Relaxed point defects in TbZnGe (P63/mmc)

Each is one defect in a periodic cell, named by the atoms that it adds and removes. Nearby atoms may have rearranged, and its site needn't be the most stable one. Unless it was free, the lattice is the bulk crystal's, which may come from another functional.

One Tb vacancy (Ge28Tb27Zn28), relaxed in r2SCAN:
83
Lattice="-8.3928 -7.2683 0 10.491 -3.6342 0 0 0 15.8478" pbc="T T T"
Tb -4.219 -7.274 0.034
Tb 0.016 -7.285 0.034
Tb 4.195 -7.278 0.042
Tb -2.092 -3.612 0.034
Tb 2.09 -3.628 0.042
Tb 6.304 -3.63 0.042
Tb 0 0 0.088
Ge -0.024 -9.673 1.764
Ge -2.098 -6.057 1.813
Ge 2.101 -6.121 1.846
Ge -6.267 -6.045 1.764
Ge 6.349 -6.022 1.846
Ge -0.004 -2.453 1.764
Ge 4.139 -2.393 1.846
Zn -2.108 -8.494 2.331
Zn -4.204 -4.83 2.331
Zn 0.017 -4.846 2.331
Zn 4.196 -4.846 2.286
Zn 2.104 -8.738 2.629
Zn 8.614 -4.712 2.629
Zn 1.872 -1.087 2.629
Tb -4.183 -7.277 3.962
Tb 0.001 -7.252 3.962
Tb 4.195 -7.23 3.962
Tb 2.132 -3.652 3.962
Tb 6.262 -3.655 3.962
Tb -2.113 -3.642 3.962
Zn 2.104 -8.738 5.295
Zn 8.614 -4.712 5.295
Zn 1.872 -1.087 5.295
Zn -2.108 -8.494 5.593
Zn -4.204 -4.83 5.593
Zn 0.017 -4.846 5.593
Zn 4.196 -4.846 5.638
Ge -2.098 -6.057 6.111
Ge 2.101 -6.121 6.078
Ge 6.349 -6.022 6.078
Ge 4.139 -2.393 6.078
Ge -0.024 -9.673 6.16
Ge -6.267 -6.045 6.16
Ge -0.004 -2.453 6.16
Tb 0 0 7.836
Tb -4.219 -7.274 7.89
Tb 0.016 -7.285 7.89
Tb 4.195 -7.278 7.882
Tb -2.092 -3.612 7.89
Tb 2.09 -3.628 7.882
Tb 6.304 -3.63 7.882
Ge -2.104 -8.479 9.732
Ge 2.103 -8.481 9.723
Ge 0.002 -4.851 9.732
Ge -4.193 -4.841 9.732
Ge 4.196 -4.846 9.72
Ge 8.392 -4.841 9.723
Ge 2.095 -1.215 9.723
Zn 0.003 -9.688 10.246
Zn -6.293 -6.061 10.246
Zn -2.098 -6.057 10.237
Zn -0.004 -2.422 10.246
Zn 2.102 -6.059 10.256
Zn 6.294 -6.053 10.256
Zn 4.193 -2.425 10.256
Tb -4.191 -7.264 11.886
Tb -0.007 -7.266 11.886
Tb 4.202 -7.277 11.886
Tb -2.097 -3.641 11.886
Tb 2.088 -3.635 11.886
Tb 6.299 -3.625 11.886
Tb 0 0 11.886
Zn 0.003 -9.688 13.526
Zn -6.293 -6.061 13.526
Zn -2.098 -6.057 13.535
Zn 2.102 -6.059 13.516
Zn 6.294 -6.053 13.516
Zn -0.004 -2.422 13.526
Zn 4.193 -2.425 13.516
Ge -2.104 -8.479 14.039
Ge 2.103 -8.481 14.049
Ge 0.002 -4.851 14.039
Ge -4.193 -4.841 14.039
Ge 8.392 -4.841 14.049
Ge 2.095 -1.215 14.049
Ge 4.196 -4.846 14.051

One Zn vacancy (Ge28Tb28Zn27), relaxed in r2SCAN:
83
Lattice="-8.3928 -7.2683 0 10.491 -3.6342 0 0 0 15.8478" pbc="T T T"
Tb 2.098 -10.872 0.036
Tb -4.213 -7.26 0.034
Tb 0.027 -7.284 0.036
Tb 4.17 -7.284 0.036
Tb 2.099 -3.652 0.034
Tb -2.098 -3.634 0.014
Tb 6.31 -3.625 0.034
Ge -2.079 -6.056 1.811
Ge 6.286 -6.074 1.811
Ge -0.011 -2.407 1.811
Ge 4.196 -2.423 1.819
Ge 0.044 -9.664 1.85
Ge 2.099 -6.108 1.85
Ge -6.34 -6.032 1.85
Zn -2.083 -8.487 2.325
Zn -4.205 -4.866 2.326
Zn 4.183 -4.855 2.325
Zn 0.022 -4.842 2.326
Zn 8.379 -4.828 2.326
Zn 2.097 -1.195 2.325
Tb 2.096 -10.756 3.881
Tb -4.194 -7.273 3.945
Tb 0.128 -7.34 3.881
Tb 4.071 -7.344 3.881
Tb -2.098 -3.634 3.943
Tb 2.101 -3.629 3.945
Tb 6.289 -3.634 3.945
Zn -2.073 -8.461 5.534
Zn -0.004 -4.879 5.536
Zn 4.2 -4.877 5.534
Zn -4.223 -4.826 5.536
Zn 8.423 -4.832 5.536
Zn 2.069 -1.199 5.534
Zn 2.098 -8.48 5.7
Ge 0.001 -9.689 6.12
Ge -6.296 -6.057 6.12
Ge -2.111 -6.05 6.103
Ge 2.099 -6.058 6.12
Ge 6.307 -6.049 6.103
Ge 0 -2.437 6.103
Ge 4.196 -2.423 6.085
Tb -4.189 -7.272 7.904
Tb -0.004 -7.264 7.919
Tb 4.202 -7.267 7.919
Tb -2.098 -3.634 7.895
Tb 2.098 -3.625 7.904
Tb 6.287 -3.639 7.904
Tb -0.001 -0.006 7.919
Ge -2.1 -8.482 9.735
Ge 2.098 -8.48 9.749
Ge -4.194 -4.847 9.737
Ge 0 -4.843 9.737
Ge 4.196 -4.843 9.735
Ge 8.39 -4.847 9.737
Ge 2.101 -1.212 9.735
Zn -2.096 -6.057 10.25
Zn 6.293 -6.058 10.25
Zn -0.001 -2.421 10.25
Zn -0.002 -9.692 10.252
Zn -6.293 -6.058 10.252
Zn 2.099 -6.055 10.252
Zn 4.196 -2.423 10.264
Tb -4.193 -7.265 11.895
Tb -0.003 -7.266 11.895
Tb 4.2 -7.267 11.895
Tb -2.098 -3.634 11.893
Tb 2.094 -3.633 11.895
Tb 6.296 -3.639 11.895
Tb -0.001 -0.004 11.895
Zn -0.002 -9.69 13.521
Zn -6.294 -6.06 13.521
Zn -2.097 -6.058 13.535
Zn 2.1 -6.055 13.521
Zn 6.294 -6.057 13.535
Zn 0 -2.422 13.535
Zn 4.196 -2.423 13.521
Ge 2.098 -8.48 14.042
Ge -4.199 -4.846 14.047
Ge 0.002 -4.848 14.047
Ge 8.394 -4.843 14.047
Ge -2.099 -8.478 14.054
Ge 4.198 -4.845 14.054
Ge 2.097 -1.213 14.054

One Ge vacancy (Ge27Tb28Zn28), relaxed in r2SCAN:
83
Lattice="-8.3928 -7.2683 0 10.491 -3.6342 0 0 0 15.8478" pbc="T T T"
Ge 0 -9.692 1.82
Ge -6.294 -6.057 1.82
Ge -2.101 -6.057 1.818
Ge 2.098 -6.056 1.82
Ge 6.296 -6.055 1.818
Ge 0.001 -2.425 1.818
Ge 4.196 -2.423 1.821
Zn -2.096 -8.479 2.314
Zn 2.098 -8.48 2.288
Zn -4.198 -4.845 2.325
Zn 0 -4.848 2.325
Zn 4.196 -4.848 2.314
Zn 8.395 -4.845 2.325
Zn 2.096 -1.21 2.314
Tb 2.1 -10.89 3.962
Tb -4.194 -7.273 3.965
Tb 0.01 -7.276 3.962
Tb 4.185 -7.273 3.962
Tb -2.098 -3.634 3.966
Tb 2.101 -3.63 3.965
Tb 6.289 -3.634 3.965
Zn -2.092 -8.481 5.618
Zn 0.006 -4.85 5.611
Zn 4.192 -4.851 5.618
Zn -4.203 -4.848 5.611
Zn 8.394 -4.838 5.611
Zn 2.096 -1.205 5.618
Zn 2.098 -8.48 5.659
Ge 0.01 -9.685 6.143
Ge -6.305 -6.051 6.143
Ge -2.099 -6.055 6.111
Ge 2.098 -6.069 6.143
Ge 6.297 -6.057 6.111
Ge -0.001 -2.425 6.111
Ge 4.196 -2.423 6.106
Tb -4.202 -7.271 7.935
Tb -0.061 -7.236 7.935
Tb 4.255 -7.232 7.935
Tb -2.098 -3.634 7.933
Tb 2.104 -3.638 7.935
Tb 6.295 -3.628 7.935
Tb 0.003 -0.069 7.935
Ge -2.089 -8.482 9.76
Ge 0.013 -4.86 9.753
Ge 4.189 -4.852 9.76
Ge -4.215 -4.85 9.753
Ge 8.399 -4.827 9.753
Ge 2.096 -1.202 9.76
Zn 0.116 -9.619 10.136
Zn 2.102 -6.193 10.136
Zn -6.414 -5.993 10.136
Zn 6.307 -6.053 10.224
Zn -2.108 -6.048 10.224
Zn -0.003 -2.436 10.224
Zn 4.196 -2.423 10.236
Tb -0.024 -7.256 11.87
Tb 4.219 -7.254 11.87
Tb -4.226 -7.245 11.86
Tb 2.093 -3.672 11.86
Tb -2.098 -3.634 11.88
Tb 6.33 -3.62 11.86
Tb 0.001 -0.027 11.87
Zn 0.012 -9.682 13.513
Zn -6.309 -6.051 13.513
Zn -2.112 -6.057 13.522
Zn 2.1 -6.072 13.513
Zn 6.301 -6.045 13.522
Zn 0.007 -2.434 13.522
Zn 4.196 -2.423 13.484
Ge -2.099 -8.483 14.012
Ge 2.098 -8.48 14.017
Ge 0.001 -4.855 14.021
Ge -4.205 -4.842 14.021
Ge 4.194 -4.843 14.012
Ge 8.4 -4.84 14.021
Ge 2.101 -1.21 14.012
Tb -4.198 -7.27 15.839
Tb -0.002 -7.269 15.84
Tb 4.197 -7.266 15.84
Tb -2.098 -3.634 15.843
Tb 2.1 -3.635 15.839
Tb 6.294 -3.632 15.839
Tb 0.002 -0.001 15.84
